Relaxed structures: I4/mmm TiAl3(001) on P-6m2 WC(10-10)

5 cells of TiAl3(001) on 9 of WC(10-10), with [2-10] along [0001]; the film is strained by +2.1% and −0.4% in the plane and −0.3% along its normal. The learned potential PET-MAD placed the film on the substrate, for up to three pairs of terminations. DFT then relaxed up to 6 Å on each side of the interface, with the rest of the substrate held and the rest of the film rigid, and the same atoms of each slab alone.

The interface (45 Al, 45 C, 15 Ti and 45 W atoms), relaxed in r2SCAN+rVV10:
150
Lattice="8.4986 0 0 0 8.7147 0 0 0 38.4" pbc="T T F"
W 2.83 0 7.662
W 5.663 0 7.662
W 8.496 0 7.662
W 2.83 2.904 7.662
W 5.663 2.904 7.662
W 8.496 2.904 7.662
W 2.83 5.809 7.662
W 5.663 5.809 7.662
W 8.496 5.809 7.662
C 1.413 1.452 8.389
C 4.246 1.452 8.389
C 7.079 1.452 8.389
C 1.413 4.357 8.389
C 4.246 4.357 8.389
C 7.079 4.357 8.389
C 1.413 7.262 8.389
C 4.246 7.262 8.389
C 7.079 7.262 8.389
W 2.831 1.452 10.094
W 5.664 1.452 10.094
W 8.497 1.452 10.094
W 2.831 4.357 10.094
W 5.664 4.357 10.094
W 8.497 4.357 10.094
W 2.831 7.262 10.094
W 5.664 7.262 10.094
W 8.497 7.262 10.094
C 1.411 0 10.95
C 4.244 0 10.95
C 7.077 0 10.95
C 1.411 2.905 10.95
C 4.244 2.905 10.95
C 7.077 2.905 10.95
C 1.411 5.81 10.95
C 4.244 5.81 10.95
C 7.077 5.81 10.95
W 0 0 12.624
W 2.833 0 12.624
W 5.666 0 12.624
W 0 2.905 12.624
W 2.833 2.905 12.624
W 5.666 2.905 12.624
W 0 5.81 12.624
W 2.833 5.81 12.624
W 5.666 5.81 12.624
C 1.416 1.452 13.462
C 4.249 1.452 13.462
C 7.082 1.452 13.462
C 1.416 4.357 13.462
C 4.249 4.357 13.462
C 7.082 4.357 13.462
C 1.416 7.262 13.462
C 4.249 7.262 13.462
C 7.082 7.262 13.462
W 5.673 1.447 15.149
W 0.003 1.451 15.149
W 2.837 1.452 15.129
W 0 4.358 15.143
W 2.836 4.357 15.122
W 5.671 4.356 15.145
W 2.835 7.264 15.129
W 8.495 7.269 15.142
W 5.667 7.268 15.151
C 1.411 5.81 15.948
C 4.248 0.008 15.975
C 7.082 0.004 16.015
C 1.418 2.907 15.959
C 4.267 2.902 15.957
C 7.098 2.903 16.002
C 4.254 5.806 15.96
C 7.072 5.815 15.991
C 1.423 8.712 15.966
W 2.847 2.91 17.605
W 2.834 5.804 17.61
W 8.498 5.819 17.636
W 2.832 8.713 17.641
W 5.656 0.013 17.713
W 0.033 2.918 17.688
W 5.681 2.898 17.652
W 5.65 5.809 17.679
W 0.008 8.708 17.685
C 1.443 1.456 18.314
C 4.227 7.252 18.286
C 4.269 4.346 18.44
C 1.446 4.362 18.415
C 1.433 7.208 18.381
C 4.185 1.503 18.455
C 7.076 7.291 18.539
C 7.119 1.443 18.58
C 7.108 4.381 18.607
Al 2.924 4.366 20.08
Ti 2.105 1.743 20.164
Ti 5.521 3.832 20.165
Ti 0.352 4.915 20.17
Ti 3.878 6.982 20.199
Ti 7.158 8.71 20.23
Al 4.712 0.953 20.313
Al 7.894 2.463 20.321
Al 6.521 6.22 20.257
Al 1.205 7.803 20.29
Al 2.96 0.007 22.315
Al 0.391 0.866 22.337
Al 3.807 2.663 22.32
Al 1.246 3.49 22.333
Al 4.663 5.238 22.344
Al 2.103 6.067 22.311
Al 6.331 1.747 22.386
Al 7.2 4.356 22.367
Al 8.071 6.963 22.371
Al 5.538 7.851 22.357
Ti 4.659 0.875 24.435
Al 2.11 1.745 24.425
Al 5.503 3.492 24.442
Ti 2.953 4.355 24.424
Al 0.412 5.23 24.442
Al 3.804 6.97 24.422
Ti 1.256 7.848 24.427
Ti 8.053 2.612 24.451
Ti 6.363 6.104 24.45
Al 7.208 8.714 24.462
Al 2.957 0.001 26.552
Al 0.406 0.873 26.561
Al 6.357 1.744 26.552
Al 3.805 2.616 26.561
Al 1.258 3.487 26.552
Al 7.205 4.359 26.561
Al 4.657 5.23 26.552
Al 2.106 6.102 26.561
Al 8.057 6.973 26.552
Al 5.505 7.845 26.561
Al 4.655 0.874 28.633
Al 8.055 2.617 28.633
Al 2.956 4.36 28.633
Al 6.355 6.103 28.633
Al 1.256 7.846 28.633
Ti 7.207 0.001 28.699
Ti 2.108 1.744 28.699
Ti 5.507 3.487 28.699
Ti 0.408 5.23 28.699
Ti 3.808 6.973 28.699
Al 2.956 0.005 30.723
Al 0.406 0.876 30.722
Al 6.355 1.748 30.723
Al 3.805 2.619 30.722
Al 1.256 3.49 30.723
Al 7.205 4.362 30.722
Al 4.655 5.234 30.723
Al 2.105 6.104 30.722
Al 8.055 6.976 30.723
Al 5.505 7.847 30.722

The strained slab of I4/mmm TiAl3(001) alone (45 Al and 15 Ti atoms), relaxed in r2SCAN+rVV10:
60
Lattice="8.4986 0 0 0 8.7147 0 0 0 24" pbc="T T F"
Al 4.721 0.897 6.7
Al 8.121 2.64 6.7
Al 3.022 4.382 6.7
Al 6.421 6.125 6.699
Al 1.322 7.869 6.7
Ti 7.271 0.025 6.792
Ti 2.172 1.768 6.792
Ti 5.571 3.511 6.792
Ti 0.472 5.254 6.792
Ti 3.872 6.997 6.792
Al 3.022 0.025 8.871
Al 0.472 0.896 8.875
Al 6.421 1.768 8.871
Al 3.872 2.639 8.875
Al 1.322 3.511 8.871
Al 7.271 4.382 8.875
Al 4.722 5.254 8.871
Al 2.172 6.125 8.875
Al 8.121 6.997 8.871
Al 5.571 7.868 8.875
Al 7.271 0.025 10.982
Ti 4.722 0.896 11.032
Al 2.172 1.768 10.982
Ti 8.121 2.639 11.032
Al 5.572 3.51 10.981
Ti 3.022 4.382 11.032
Al 0.472 5.253 10.982
Ti 6.422 6.125 11.032
Al 3.872 6.997 10.982
Ti 1.322 7.868 11.032
Al 3.023 0.024 13.126
Al 0.472 0.896 13.134
Al 6.423 1.767 13.126
Al 3.871 2.639 13.134
Al 1.323 3.51 13.126
Al 7.27 4.382 13.134
Al 4.723 5.253 13.126
Al 2.171 6.125 13.134
Al 8.122 6.996 13.126
Al 5.571 7.868 13.134
Al 4.721 0.897 15.206
Al 8.121 2.64 15.206
Al 3.022 4.383 15.206
Al 6.421 6.126 15.206
Al 1.322 7.869 15.206
Ti 7.273 0.025 15.272
Ti 2.174 1.767 15.272
Ti 5.573 3.51 15.272
Ti 0.474 5.253 15.272
Ti 3.873 6.996 15.272
Al 3.022 0.028 17.296
Al 0.471 0.899 17.295
Al 6.421 1.771 17.296
Al 3.871 2.642 17.295
Al 1.322 3.514 17.296
Al 7.27 4.385 17.295
Al 4.721 5.257 17.296
Al 2.171 6.128 17.295
Al 8.121 7 17.296
Al 5.571 7.871 17.295

The interface (45 Al, 45 C, 15 Ti and 45 W atoms), relaxed in r2SCAN+rVV10:
150
Lattice="8.4986 0 0 0 8.7147 0 0 0 38.4" pbc="T T F"
W 2.83 0 7.626
W 5.663 0 7.626
W 8.496 0 7.626
W 2.83 2.904 7.626
W 5.663 2.904 7.626
W 8.496 2.904 7.626
W 2.83 5.809 7.626
W 5.663 5.809 7.626
W 8.496 5.809 7.626
C 1.413 1.452 8.353
C 4.246 1.452 8.353
C 7.079 1.452 8.353
C 1.413 4.357 8.353
C 4.246 4.357 8.353
C 7.079 4.357 8.353
C 1.413 7.262 8.353
C 4.246 7.262 8.353
C 7.079 7.262 8.353
W 2.831 1.452 10.057
W 5.664 1.452 10.057
W 8.497 1.452 10.057
W 2.831 4.357 10.057
W 5.664 4.357 10.057
W 8.497 4.357 10.057
W 2.831 7.262 10.057
W 5.664 7.262 10.057
W 8.497 7.262 10.057
C 1.411 0 10.913
C 4.244 0 10.913
C 7.077 0 10.913
C 1.411 2.905 10.913
C 4.244 2.905 10.913
C 7.077 2.905 10.913
C 1.411 5.81 10.913
C 4.244 5.81 10.913
C 7.077 5.81 10.913
W 0 0 12.588
W 2.833 0 12.588
W 5.666 0 12.588
W 0 2.905 12.588
W 2.833 2.905 12.588
W 5.666 2.905 12.588
W 0 5.81 12.588
W 2.833 5.81 12.588
W 5.666 5.81 12.588
C 1.416 1.452 13.426
C 4.249 1.452 13.426
C 7.082 1.452 13.426
C 1.416 4.357 13.426
C 4.249 4.357 13.426
C 7.082 4.357 13.426
C 1.416 7.262 13.426
C 4.249 7.262 13.426
C 7.082 7.262 13.426
W -0.001 1.455 15.107
W 2.833 1.453 15.1
W 5.667 1.45 15.107
W 2.833 4.355 15.097
W 5.667 4.353 15.103
W 8.497 4.359 15.103
W 2.833 7.266 15.097
W 5.668 7.262 15.103
W 8.498 7.268 15.103
C 1.421 0.009 15.933
C 4.254 0 15.937
C 1.413 2.906 15.937
C 4.246 2.897 15.934
C 1.418 5.813 15.929
C 4.248 5.808 15.929
C 7.082 5.81 15.949
C 7.087 0.005 15.951
C 7.078 2.901 15.951
W 0.01 0.006 17.618
W 2.843 2.916 17.607
W 5.657 2.901 17.618
W 8.494 2.921 17.618
W 0.012 5.799 17.62
W 2.833 5.811 17.579
W 5.655 5.823 17.62
W 2.823 8.706 17.607
W 5.671 8.7 17.617
C 4.244 4.348 18.325
C 1.415 4.363 18.33
C 1.423 7.274 18.326
C 4.252 7.259 18.329
C 4.246 1.388 18.433
C 1.421 1.52 18.433
C 7.017 4.363 18.436
C 7.149 7.26 18.436
C 7.083 1.452 18.599
Al 5.371 0.947 20.128
Al 2.835 1.457 20.074
Al 0.301 1.978 20.132
Al 7.085 5.817 20.09
Al 6.527 3.289 20.162
Al 3.759 4.058 20.22
Al 1.105 4.85 20.223
Al 4.567 6.787 20.224
Al 1.909 7.575 20.22
Al 7.64 8.349 20.16
Ti 1.105 0.54 22.208
Ti 4.568 2.381 22.207
Ti 7.976 4.044 22.22
Ti 2.836 5.818 22.185
Ti 6.195 7.593 22.22
Al 7.086 1.461 22.328
Al 1.998 3.154 22.253
Al 5.426 4.966 22.266
Al 0.246 6.671 22.267
Al 3.675 8.482 22.254
Al 3.692 4.078 24.339
Al 1.14 4.94 24.342
Al 4.533 6.697 24.342
Al 1.981 7.559 24.339
Al 5.377 0.605 24.352
Al 2.836 1.461 24.352
Al 0.296 2.317 24.352
Al 6.25 3.214 24.352
Al 7.085 5.818 24.357
Al 7.921 8.422 24.352
Ti 7.086 1.461 26.437
Ti 1.987 3.204 26.437
Ti 5.386 4.947 26.437
Ti 0.287 6.69 26.437
Ti 3.687 8.433 26.437
Al 1.135 0.59 26.501
Al 4.534 2.333 26.501
Al 7.934 4.076 26.501
Al 2.835 5.819 26.501
Al 6.234 7.562 26.501
Al 5.382 0.593 28.633
Al 2.836 1.464 28.639
Al 0.283 2.336 28.633
Al 6.235 3.206 28.639
Al 3.682 4.079 28.633
Al 1.136 4.949 28.639
Al 7.082 5.822 28.633
Al 4.536 6.692 28.639
Al 1.982 7.565 28.633
Al 7.935 8.435 28.639
Ti 1.136 0.593 30.675
Ti 4.535 2.336 30.675
Ti 7.935 4.078 30.675
Ti 2.836 5.821 30.675
Ti 6.235 7.564 30.675
Al 7.085 1.465 30.781
Al 1.986 3.208 30.781
Al 5.385 4.951 30.781
Al 0.286 6.694 30.781
Al 3.686 8.437 30.781

The strained slab of I4/mmm TiAl3(001) alone (45 Al and 15 Ti atoms), relaxed in r2SCAN+rVV10:
60
Lattice="8.4986 0 0 0 8.7147 0 0 0 24" pbc="T T F"
Al 5.393 0.595 6.72
Al 2.843 1.466 6.72
Al 0.294 2.338 6.72
Al 6.243 3.209 6.72
Al 3.693 4.081 6.72
Al 1.144 4.952 6.721
Al 7.093 5.824 6.72
Al 4.543 6.695 6.721
Al 1.994 7.567 6.72
Al 7.942 8.438 6.72
Ti 1.143 0.594 8.705
Ti 4.543 2.337 8.705
Ti 7.942 4.08 8.705
Ti 2.843 5.823 8.705
Ti 6.242 7.566 8.705
Al 7.093 1.466 8.811
Al 1.993 3.209 8.811
Al 5.393 4.952 8.811
Al 0.293 6.695 8.811
Al 3.693 8.438 8.811
Al 5.391 0.594 10.862
Al 2.842 1.465 10.859
Al 0.292 2.337 10.862
Al 6.242 3.208 10.859
Al 3.692 4.08 10.862
Al 1.143 4.951 10.859
Al 7.091 5.822 10.862
Al 4.542 6.694 10.859
Al 1.992 7.565 10.862
Al 7.942 8.437 10.859
Al 1.14 0.593 13.017
Ti 7.091 1.464 12.953
Al 4.539 2.336 13.017
Ti 1.992 3.207 12.953
Al 7.939 4.079 13.017
Ti 5.391 4.95 12.953
Al 2.84 5.822 13.017
Ti 0.292 6.693 12.953
Al 6.239 7.565 13.017
Ti 3.692 8.436 12.953
Al 5.387 0.596 15.149
Al 0.288 2.339 15.149
Al 3.687 4.082 15.149
Al 7.087 5.825 15.149
Al 1.987 7.568 15.149
Al 2.841 1.467 15.155
Al 6.24 3.21 15.155
Al 1.141 4.952 15.155
Al 4.541 6.695 15.155
Al 7.94 8.438 15.155
Ti 1.141 0.596 17.191
Ti 4.54 2.339 17.191
Ti 7.94 4.082 17.191
Ti 2.841 5.825 17.191
Ti 6.24 7.567 17.191
Al 7.09 1.468 17.297
Al 1.991 3.211 17.297
Al 5.39 4.954 17.297
Al 0.291 6.697 17.297
Al 3.691 8.44 17.297
